Relaxed surfaces of Hf4CN (Imma)

Miller indices refer to the conventional cell with roughly a = 6.5 Å, b = 6.5 Å, c = 9.2 Å. A slab's termination, or an adsorbate's site, needn't be the most stable one. Unless it was free, the lattice is the bulk crystal's, which may come from another functional.

A (110) slab (4 C, 16 Hf and 4 N atoms), relaxed in r2SCAN:
24
Lattice="6.4522 0 0 -0.0263 6.4522 0 0 0 21.9413" pbc="T T F"
C 4.817 1.638 7.422
N 4.806 4.834 7.459
Hf 3.29 3.245 7.614
Hf 6.337 3.253 7.646
Hf 3.28 6.447 7.648
Hf 6.362 0.007 7.65
Hf 4.83 1.631 9.788
Hf 1.582 1.684 9.842
Hf 1.577 4.802 9.832
Hf 4.825 4.826 9.807
C 3.214 3.233 9.854
N 6.42 3.234 9.863
Hf 3.186 0.032 12.134
N 1.588 1.62 12.078
Hf 0.032 3.228 12.1
Hf 3.15 3.236 12.109
C 1.574 4.867 12.087
Hf 6.444 0.024 12.153
Hf 1.608 1.537 14.295
Hf 4.814 1.549 14.291
Hf 1.585 4.942 14.327
Hf 4.788 4.945 14.294
N 3.195 0.012 14.483
C 6.451 0.011 14.519

A (110) slab with CO added as an adsorbate (5 C, 16 Hf, 4 N and 1 O atoms), relaxed in r2SCAN with the first 12 atoms held:
26
Lattice="6.4522 0 0 -0.0263 6.4522 0 0 0 21.9413" pbc="T T F"
C 4.817 1.638 6.172
N 4.806 4.834 6.209
Hf 6.362 0.007 6.4
Hf 3.29 3.245 6.364
Hf 6.337 3.253 6.396
Hf 3.28 6.447 6.398
Hf 4.83 1.631 8.538
Hf 1.582 1.684 8.592
C 3.214 3.233 8.604
N 6.42 3.234 8.613
Hf 1.577 4.802 8.582
Hf 4.825 4.826 8.557
Hf 0.01 0.016 10.825
Hf 3.135 3.235 10.847
Hf 3.204 0.029 10.862
N 1.571 1.635 10.852
Hf 0.002 3.243 10.867
C 1.576 4.858 10.851
Hf 1.582 1.563 13.011
Hf 1.572 4.932 13.041
N 3.258 0.021 13.212
C 6.445 0.023 13.18
Hf 4.842 1.592 13.163
Hf 4.838 4.897 13.161
C 0.076 3.243 13.316
O 5.393 3.24 14.32
